Relaxed structures from a DFT study of RuCl adsorbed on Al-terminated RuAl(100) precovered with 5.6 CH3 per nm²

They can include metastable forms and reference structures, such as a clean host or a free molecule. Learned potentials proposed many of the starting structures, and made any amorphous part.

A slab (Al48C6ClH18Ru37), relaxed in rev-vdW-DF2 with the first 48 atoms held:
110
Lattice="10.7907 0 0 -4.1503 9.9606 0 0 0 25" pbc="T T F"
Al 0 0 6
Al 4.15 0.83 6
Al 8.3 1.66 6
Al 1.66 2.49 6
Al 5.81 3.32 6
Al -0.83 4.15 6
Al 3.32 4.98 6
Al 7.471 5.81 6
Al 0.83 6.64 6
Al 4.98 7.471 6
Al -1.66 8.3 6
Al 2.49 9.131 6
Ru 2.075 0.415 7.496
Ru 6.225 1.245 7.496
Ru -0.415 2.075 7.496
Ru 3.735 2.905 7.496
Ru 7.886 3.735 7.496
Ru 1.245 4.565 7.496
Ru 5.395 5.395 7.496
Ru -1.245 6.225 7.496
Ru 2.905 7.056 7.496
Ru 7.055 7.886 7.496
Ru 0.415 8.716 7.496
Ru 4.565 9.546 7.496
Al 0 0 8.993
Al 4.15 0.83 8.993
Al 8.3 1.66 8.993
Al 1.66 2.49 8.993
Al 5.81 3.32 8.993
Al -0.83 4.15 8.993
Al 3.32 4.98 8.993
Al 7.471 5.81 8.993
Al 0.83 6.64 8.993
Al 4.98 7.471 8.993
Al -1.66 8.3 8.993
Al 2.49 9.131 8.993
Ru 2.075 0.415 10.489
Ru 6.225 1.245 10.489
Ru -0.415 2.075 10.489
Ru 3.735 2.905 10.489
Ru 7.886 3.735 10.489
Ru 1.245 4.565 10.489
Ru 5.395 5.395 10.489
Ru -1.245 6.225 10.489
Ru 2.905 7.056 10.489
Ru 7.055 7.886 10.489
Ru 0.415 8.716 10.489
Ru 4.565 9.546 10.489
Al 4.137 0.808 11.982
Al 8.312 1.672 11.978
Al 1.666 2.492 11.982
Al 5.797 3.332 11.989
Al -0.85 4.166 11.984
Al 3.335 4.986 11.971
Al 7.494 5.798 12.003
Al 0.813 6.629 11.99
Al 4.991 7.456 11.984
Al -1.643 8.321 12.005
Al 2.472 9.142 11.971
Al 6.638 9.939 11.974
Ru 4.553 9.532 13.41
Ru 2.012 0.424 13.531
Ru 6.238 1.274 13.488
Ru -0.384 2.062 13.493
Ru 3.718 2.897 13.5
Ru 1.25 4.559 13.505
Ru 5.449 5.4 13.539
Ru 2.876 7.079 13.49
Ru 7.091 7.853 13.533
Ru 7.833 3.708 13.555
Ru -1.244 6.294 13.555
Ru 0.447 8.664 13.566
Al 4.139 0.808 14.724
Al -0.852 4.169 14.719
Al 3.345 5.004 14.731
Al 8.335 1.633 14.919
Al 4.985 7.475 14.884
Al 2.562 9.189 14.914
Al 6.525 9.905 14.903
Al 1.66 2.502 15.085
Al 5.743 3.313 15.076
Al 7.522 5.786 15.107
Al 0.847 6.59 15.107
Al -1.65 8.376 15.101
Ru 4.513 9.676 16.433
H 8.412 2.716 16.865
C 5.435 3.093 17.048
C 1.591 2.555 17.082
C 7.65 5.717 17.1
C 1.012 6.449 17.094
C -1.598 8.766 17.068
C 8.658 1.676 17.175
Cl 4.669 7.378 17.163
H 4.921 2.134 17.251
H -0.966 9.65 17.276
H 0.836 3.276 17.441
H 4.773 3.89 17.434
H 8.568 5.192 17.424
H 1.857 5.8 17.383
H 1.341 1.572 17.515
H 2.553 2.861 17.525
H 7.687 6.725 17.535
H -2.606 9.007 17.453
H 9.672 1.735 17.612
H 6.795 5.202 17.557
H 0.106 6.023 17.557
H 1.188 7.43 17.566
H 6.34 3.109 17.67
H -1.203 7.938 17.672
H 7.898 1.437 17.95

A slab (Al48C6ClH18Ru37), relaxed in rev-vdW-DF2 with the first 48 atoms held:
110
Lattice="10.7907 0 0 -4.1503 9.9606 0 0 0 25" pbc="T T F"
Al 0 0 6
Al 4.15 0.83 6
Al 8.3 1.66 6
Al 1.66 2.49 6
Al 5.81 3.32 6
Al -0.83 4.15 6
Al 3.32 4.98 6
Al 7.471 5.81 6
Al 0.83 6.64 6
Al 4.98 7.471 6
Al -1.66 8.3 6
Al 2.49 9.131 6
Ru 2.075 0.415 7.496
Ru 6.225 1.245 7.496
Ru -0.415 2.075 7.496
Ru 3.735 2.905 7.496
Ru 7.886 3.735 7.496
Ru 1.245 4.565 7.496
Ru 5.395 5.395 7.496
Ru -1.245 6.225 7.496
Ru 2.905 7.056 7.496
Ru 7.055 7.886 7.496
Ru 0.415 8.716 7.496
Ru 4.565 9.546 7.496
Al 0 0 8.993
Al 4.15 0.83 8.993
Al 8.3 1.66 8.993
Al 1.66 2.49 8.993
Al 5.81 3.32 8.993
Al -0.83 4.15 8.993
Al 3.32 4.98 8.993
Al 7.471 5.81 8.993
Al 0.83 6.64 8.993
Al 4.98 7.471 8.993
Al -1.66 8.3 8.993
Al 2.49 9.131 8.993
Ru 2.075 0.415 10.489
Ru 6.225 1.245 10.489
Ru -0.415 2.075 10.489
Ru 3.735 2.905 10.489
Ru 7.886 3.735 10.489
Ru 1.245 4.565 10.489
Ru 5.395 5.395 10.489
Ru -1.245 6.225 10.489
Ru 2.905 7.056 10.489
Ru 7.055 7.886 10.489
Ru 0.415 8.716 10.489
Ru 4.565 9.546 10.489
Al 4.162 0.816 11.986
Al 8.288 1.637 11.999
Al 1.643 2.502 11.971
Al 5.811 3.329 11.981
Al -0.81 4.144 11.974
Al 3.331 4.972 11.975
Al 7.465 5.821 11.985
Al 0.812 6.649 11.994
Al 4.96 7.479 11.988
Al -1.667 8.293 11.976
Al 2.51 9.139 11.99
Al -4.136 9.959 11.986
Ru 5.394 5.421 13.438
Ru 2.097 0.427 13.501
Ru 6.211 1.274 13.535
Ru -0.453 2.026 13.521
Ru 3.747 2.872 13.483
Ru 7.888 3.724 13.486
Ru 1.291 4.623 13.54
Ru -1.269 6.205 13.526
Ru 2.883 7.026 13.522
Ru 7.003 7.901 13.536
Ru 0.423 8.72 13.518
Ru 4.634 9.548 13.57
Al 1.64 2.505 14.73
Al -0.801 4.118 14.744
Al -1.676 8.299 14.737
Al 2.52 9.137 14.752
Al 5.808 3.371 14.926
Al 7.412 5.802 14.945
Al 3.396 4.943 14.954
Al 4.926 7.449 15.03
Al 0.072 0.019 15.111
Al 4.164 0.821 15.09
Al 8.262 1.651 15.084
Al 0.786 6.668 15.086
Ru 5.409 5.331 16.387
H 2.792 3.784 16.869
H -2.316 5.61 16.877
C 0.397 0.174 17.08
C 4.209 0.829 17.089
C 8.145 1.791 17.077
C 3.492 4.606 17.137
C 7.415 5.857 17.117
C 0.618 6.731 17.081
H 0.778 1.181 17.334
Cl 4.622 7.664 17.306
H 7.308 2.446 17.374
H -0.28 7.298 17.39
H -2.985 9.417 17.421
H 3.268 1.188 17.538
H 5.021 1.47 17.471
H 9.065 2.212 17.517
H 0.527 5.726 17.529
H 7.412 6.885 17.512
H 0.238 9.777 17.49
H 7.98 0.809 17.553
H 2.911 5.4 17.624
H 1.483 7.224 17.557
H 10.289 -0.001 17.686
H 4.155 4.117 17.886
H 7.181 5.14 17.931

A slab (Al48C6ClH18Ru37), relaxed in rev-vdW-DF2 with the first 48 atoms held:
110
Lattice="10.7907 0 0 -4.1503 9.9606 0 0 0 25" pbc="T T F"
Al 0 0 6
Al 4.15 0.83 6
Al 8.3 1.66 6
Al 1.66 2.49 6
Al 5.81 3.32 6
Al -0.83 4.15 6
Al 3.32 4.98 6
Al 7.471 5.81 6
Al 0.83 6.64 6
Al 4.98 7.471 6
Al -1.66 8.3 6
Al 2.49 9.131 6
Ru 2.075 0.415 7.496
Ru 6.225 1.245 7.496
Ru -0.415 2.075 7.496
Ru 3.735 2.905 7.496
Ru 7.886 3.735 7.496
Ru 1.245 4.565 7.496
Ru 5.395 5.395 7.496
Ru -1.245 6.225 7.496
Ru 2.905 7.056 7.496
Ru 7.055 7.886 7.496
Ru 0.415 8.716 7.496
Ru 4.565 9.546 7.496
Al 0 0 8.993
Al 4.15 0.83 8.993
Al 8.3 1.66 8.993
Al 1.66 2.49 8.993
Al 5.81 3.32 8.993
Al -0.83 4.15 8.993
Al 3.32 4.98 8.993
Al 7.471 5.81 8.993
Al 0.83 6.64 8.993
Al 4.98 7.471 8.993
Al -1.66 8.3 8.993
Al 2.49 9.131 8.993
Ru 2.075 0.415 10.489
Ru 6.225 1.245 10.489
Ru -0.415 2.075 10.489
Ru 3.735 2.905 10.489
Ru 7.886 3.735 10.489
Ru 1.245 4.565 10.489
Ru 5.395 5.395 10.489
Ru -1.245 6.225 10.489
Ru 2.905 7.056 10.489
Ru 7.055 7.886 10.489
Ru 0.415 8.716 10.489
Ru 4.565 9.546 10.489
Al 0.02 0.01 11.976
Al 4.132 0.802 12.029
Al 8.299 1.656 11.976
Al 1.678 2.483 12.007
Al 5.791 3.32 11.988
Al -0.842 4.161 11.972
Al 3.318 4.959 11.97
Al 7.496 5.799 11.965
Al 0.827 6.648 11.99
Al 4.975 7.467 11.961
Al -1.633 8.332 12.014
Al 2.463 9.146 11.99
Ru 4.567 9.531 13.405
Ru 6.205 1.281 13.521
Ru -0.395 2.074 13.494
Ru 7.853 3.68 13.524
Ru 1.238 4.563 13.504
Ru 5.404 5.405 13.476
Ru -1.206 6.281 13.529
Ru 2.885 7.069 13.491
Ru 7.066 7.894 13.468
Ru 2.059 0.426 13.599
Ru 3.741 2.851 13.559
Ru 0.429 8.695 13.599
Al -0.855 4.17 14.736
Al 3.327 4.971 14.727
Al 7.496 5.805 14.723
Al 8.317 1.604 14.917
Al 4.987 7.473 14.861
Al 2.578 9.179 14.905
Al 6.548 9.936 14.902
Al 4.164 0.789 15.111
Al 1.654 2.509 15.1
Al 5.775 3.379 15.077
Al 0.872 6.624 15.109
Al -1.703 8.313 15.1
Ru 4.549 9.653 16.429
H 8.343 2.684 16.866
C 4.421 0.676 17.094
C 1.527 2.648 17.094
C 5.805 3.729 17.054
C 1.04 6.478 17.095
Cl 4.826 7.352 17.145
C -2.098 8.132 17.059
C 8.614 1.651 17.177
H -2.889 7.376 17.218
H 5.501 0.589 17.31
H 6.532 4.521 17.312
H 0.639 3.225 17.406
H 4.821 4.093 17.398
H 1.947 5.92 17.382
H 2.401 3.166 17.524
H -2.484 9.074 17.488
H -0.218 9.752 17.522
H 4.049 1.558 17.636
H 1.471 1.66 17.583
H 9.623 1.734 17.621
H 0.182 5.953 17.55
H 1.111 7.468 17.576
H 6.046 2.849 17.667
H -1.231 7.827 17.662
H 7.856 1.394 17.947

A slab (Al48C6ClH18Ru37), relaxed in rev-vdW-DF2 with the first 48 atoms held:
110
Lattice="10.7907 0 0 -4.1503 9.9606 0 0 0 25" pbc="T T F"
Al 0 0 6
Al 4.15 0.83 6
Al 8.3 1.66 6
Al 1.66 2.49 6
Al 5.81 3.32 6
Al -0.83 4.15 6
Al 3.32 4.98 6
Al 7.471 5.81 6
Al 0.83 6.64 6
Al 4.98 7.471 6
Al -1.66 8.3 6
Al 2.49 9.131 6
Ru 2.075 0.415 7.496
Ru 6.225 1.245 7.496
Ru -0.415 2.075 7.496
Ru 3.735 2.905 7.496
Ru 7.886 3.735 7.496
Ru 1.245 4.565 7.496
Ru 5.395 5.395 7.496
Ru -1.245 6.225 7.496
Ru 2.905 7.056 7.496
Ru 7.055 7.886 7.496
Ru 0.415 8.716 7.496
Ru 4.565 9.546 7.496
Al 0 0 8.993
Al 4.15 0.83 8.993
Al 8.3 1.66 8.993
Al 1.66 2.49 8.993
Al 5.81 3.32 8.993
Al -0.83 4.15 8.993
Al 3.32 4.98 8.993
Al 7.471 5.81 8.993
Al 0.83 6.64 8.993
Al 4.98 7.471 8.993
Al -1.66 8.3 8.993
Al 2.49 9.131 8.993
Ru 2.075 0.415 10.489
Ru 6.225 1.245 10.489
Ru -0.415 2.075 10.489
Ru 3.735 2.905 10.489
Ru 7.886 3.735 10.489
Ru 1.245 4.565 10.489
Ru 5.395 5.395 10.489
Ru -1.245 6.225 10.489
Ru 2.905 7.056 10.489
Ru 7.055 7.886 10.489
Ru 0.415 8.716 10.489
Ru 4.565 9.546 10.489
Al -0.008 0.021 12.017
Al 4.142 0.83 11.998
Al 8.287 1.636 12.017
Al 1.637 2.463 11.99
Al 5.833 3.287 11.977
Al -0.797 4.143 11.997
Al 3.295 4.971 11.955
Al 7.477 5.82 11.959
Al 0.808 6.652 11.977
Al 4.995 7.515 11.975
Al -1.637 8.295 11.994
Al 2.491 9.154 12.011
Ru 5.383 5.396 13.323
Ru 3.744 2.897 13.473
Ru 7.937 3.742 13.484
Ru 1.278 4.568 13.532
Ru -1.305 6.195 13.52
Ru 2.919 7.069 13.453
Ru 7.096 7.919 13.501
Ru 0.415 8.773 13.542
Ru 2.079 0.348 13.565
Ru 6.203 1.245 13.571
Ru -0.478 2.071 13.566
Ru 4.564 9.536 13.58
Al 1.643 2.451 14.748
Al 0.807 6.668 14.717
Al 5.824 3.423 14.875
Al 3.407 5.001 14.892
Al 7.349 5.795 14.892
Al 5.028 7.386 14.89
Al 10.771 0.005 15.116
Al 4.137 0.876 15.109
Al 8.237 1.677 15.104
Al -0.777 4.17 15.091
Al -1.609 8.242 15.111
Al 2.494 9.096 15.088
Ru 5.379 5.401 16.32
C 2.527 8.642 17.038
C 4.032 1.23 17.073
C 7.94 1.958 17.061
C -0.553 4.359 17.065
C -1.472 7.947 17.079
C 6.545 9.813 17.1
H 7.362 2.885 17.231
H 2.152 7.614 17.201
H 3.056 1.675 17.342
H 0.12 5.201 17.305
H 4.803 1.95 17.396
H -2.159 7.151 17.418
H -0.452 7.631 17.362
H 3.551 8.659 17.448
H 6.78 8.788 17.426
H 9.691 0.09 17.479
H 7.37 1.133 17.511
H -0.1 3.454 17.505
H 0.616 0.528 17.606
H 8.877 2.066 17.625
H -1.5 4.542 17.597
H 4.146 0.324 17.686
H -1.704 8.848 17.664
H 1.911 9.313 17.654
Cl 5.545 5.544 18.528

A slab (Al48C6ClH18Ru37), relaxed in rev-vdW-DF2 with the first 48 atoms held:
110
Lattice="10.7907 0 0 -4.1503 9.9606 0 0 0 25" pbc="T T F"
Al 0 0 6
Al 4.15 0.83 6
Al 8.3 1.66 6
Al 1.66 2.49 6
Al 5.81 3.32 6
Al -0.83 4.15 6
Al 3.32 4.98 6
Al 7.471 5.81 6
Al 0.83 6.64 6
Al 4.98 7.471 6
Al -1.66 8.3 6
Al 2.49 9.131 6
Ru 2.075 0.415 7.496
Ru 6.225 1.245 7.496
Ru -0.415 2.075 7.496
Ru 3.735 2.905 7.496
Ru 7.886 3.735 7.496
Ru 1.245 4.565 7.496
Ru 5.395 5.395 7.496
Ru -1.245 6.225 7.496
Ru 2.905 7.056 7.496
Ru 7.055 7.886 7.496
Ru 0.415 8.716 7.496
Ru 4.565 9.546 7.496
Al 0 0 8.993
Al 4.15 0.83 8.993
Al 8.3 1.66 8.993
Al 1.66 2.49 8.993
Al 5.81 3.32 8.993
Al -0.83 4.15 8.993
Al 3.32 4.98 8.993
Al 7.471 5.81 8.993
Al 0.83 6.64 8.993
Al 4.98 7.471 8.993
Al -1.66 8.3 8.993
Al 2.49 9.131 8.993
Ru 2.075 0.415 10.489
Ru 6.225 1.245 10.489
Ru -0.415 2.075 10.489
Ru 3.735 2.905 10.489
Ru 7.886 3.735 10.489
Ru 1.245 4.565 10.489
Ru 5.395 5.395 10.489
Ru -1.245 6.225 10.489
Ru 2.905 7.056 10.489
Ru 7.055 7.886 10.489
Ru 0.415 8.716 10.489
Ru 4.565 9.546 10.489
Al 4.147 0.828 11.969
Al 8.32 1.652 12.004
Al 1.634 2.497 11.989
Al 5.799 3.329 11.969
Al -0.831 4.128 11.972
Al 3.34 4.975 11.963
Al 7.468 5.817 11.992
Al 0.823 6.64 11.967
Al 5.007 7.498 12.019
Al -1.684 8.317 11.991
Al 2.515 9.139 11.976
Al 6.625 9.926 12.023
Ru 0.42 8.723 13.404
Ru 2.049 0.454 13.527
Ru 6.248 1.243 13.492
Ru 3.699 2.863 13.499
Ru 7.871 3.728 13.503
Ru 1.25 4.591 13.496
Ru 5.435 5.44 13.53
Ru -1.263 6.238 13.491
Ru 2.912 7.063 13.469
Ru -0.41 2.007 13.554
Ru 7.078 7.865 13.6
Ru 4.558 9.557 13.599
Al 5.777 3.322 14.745
Al -0.831 4.121 14.715
Al 3.353 4.967 14.721
Al 4.155 0.805 14.883
Al 0.821 6.671 14.894
Al -1.556 8.349 14.906
Al 2.414 9.106 14.899
Al 8.288 1.675 15.108
Al 1.626 2.547 15.079
Al 7.507 5.79 15.101
Al 4.949 7.478 15.088
Al -4.125 9.912 15.125
Ru 0.486 8.57 16.424
H 0.916 5.576 16.818
C 4.549 7.278 17.049
C 8.155 1.798 17.099
C 1.629 2.903 17.054
C 7.679 5.636 17.09
C 0.66 6.607 17.149
C -3.873 9.8 17.106
Cl 4.417 0.897 17.169
H 3.819 6.46 17.2
H 2.366 3.684 17.318
H -2.792 9.762 17.332
H 7.228 2.307 17.411
H 0.642 3.26 17.402
H 8.557 5.029 17.372
H 8.997 2.361 17.538
H 6.802 5.145 17.546
H 4.092 8.191 17.469
H 6.464 8.893 17.528
H -0.137 0.7 17.649
H 8.153 0.803 17.575
H 7.791 6.62 17.576
H 1.878 2.017 17.652
H -0.312 6.505 17.667
H 5.428 7.036 17.663
H 1.47 6.871 17.862

A slab (Al48C6H18Ru36), relaxed in rev-vdW-DF2 with the first 48 atoms held:
108
Lattice="10.7907 0 0 -4.1503 9.9606 0 0 0 25" pbc="T T F"
Al 0 0 6
Al 4.15 0.83 6
Al 8.3 1.66 6
Al 1.66 2.49 6
Al 5.81 3.32 6
Al -0.83 4.15 6
Al 3.32 4.98 6
Al 7.471 5.81 6
Al 0.83 6.64 6
Al 4.98 7.471 6
Al -1.66 8.3 6
Al 2.49 9.131 6
Ru 2.075 0.415 7.496
Ru 6.225 1.245 7.496
Ru -0.415 2.075 7.496
Ru 3.735 2.905 7.496
Ru 7.886 3.735 7.496
Ru 1.245 4.565 7.496
Ru 5.395 5.395 7.496
Ru -1.245 6.225 7.496
Ru 2.905 7.056 7.496
Ru 7.055 7.886 7.496
Ru 0.415 8.716 7.496
Ru 4.565 9.546 7.496
Al 0 0 8.993
Al 4.15 0.83 8.993
Al 8.3 1.66 8.993
Al 1.66 2.49 8.993
Al 5.81 3.32 8.993
Al -0.83 4.15 8.993
Al 3.32 4.98 8.993
Al 7.471 5.81 8.993
Al 0.83 6.64 8.993
Al 4.98 7.471 8.993
Al -1.66 8.3 8.993
Al 2.49 9.131 8.993
Ru 2.075 0.415 10.489
Ru 6.225 1.245 10.489
Ru -0.415 2.075 10.489
Ru 3.735 2.905 10.489
Ru 7.886 3.735 10.489
Ru 1.245 4.565 10.489
Ru 5.395 5.395 10.489
Ru -1.245 6.225 10.489
Ru 2.905 7.056 10.489
Ru 7.055 7.886 10.489
Ru 0.415 8.716 10.489
Ru 4.565 9.546 10.489
Al 4.15 0.83 11.992
Al 8.29 1.669 11.99
Al 1.64 2.503 11.981
Al 5.81 3.32 11.97
Al -0.81 4.137 11.98
Al 3.331 4.972 11.99
Al 7.471 5.81 11.992
Al 0.818 6.647 11.99
Al 4.962 7.483 11.978
Al -1.66 8.3 11.97
Al 2.509 9.118 11.978
Al -4.139 9.954 11.99
Ru 2.083 0.431 13.511
Ru 6.218 1.231 13.508
Ru -0.453 2.019 13.546
Ru 3.724 2.892 13.511
Ru 7.897 3.748 13.511
Ru 1.283 4.622 13.546
Ru 5.403 5.409 13.508
Ru -1.253 6.21 13.511
Ru 2.868 6.999 13.54
Ru 7.045 7.873 13.508
Ru 0.425 8.728 13.508
Ru 4.603 9.602 13.54
Al 5.81 3.32 14.732
Al -1.66 8.3 14.73
Al 1.631 2.509 14.759
Al -0.801 4.131 14.759
Al 4.952 7.49 14.75
Al 2.519 9.111 14.751
Al 4.155 0.826 15.08
Al 8.246 1.694 15.093
Al 3.375 4.947 15.093
Al 7.466 5.814 15.08
Al 0.778 6.678 15.093
Al -4.098 9.923 15.093
C 4.168 0.813 17.078
C 8.092 1.766 17.086
C 3.528 4.875 17.086
C 7.451 5.827 17.078
C 0.654 6.794 17.086
C -3.974 9.807 17.086
H 7.182 2.305 17.401
H 4.439 4.337 17.401
H -0.19 7.433 17.4
H -3.132 9.166 17.4
H 3.293 0.283 17.492
H 5.067 0.318 17.485
H 8.036 0.76 17.535
H 4.147 1.834 17.497
H 7.445 4.805 17.496
H 3.585 5.881 17.534
H -2.451 6.333 17.493
H 6.566 6.345 17.484
H 1.563 7.23 17.534
H 5.906 9.373 17.534
H 0.325 0.832 17.559
H 8.949 2.277 17.558
H 2.672 4.364 17.558
H 0.507 5.808 17.559
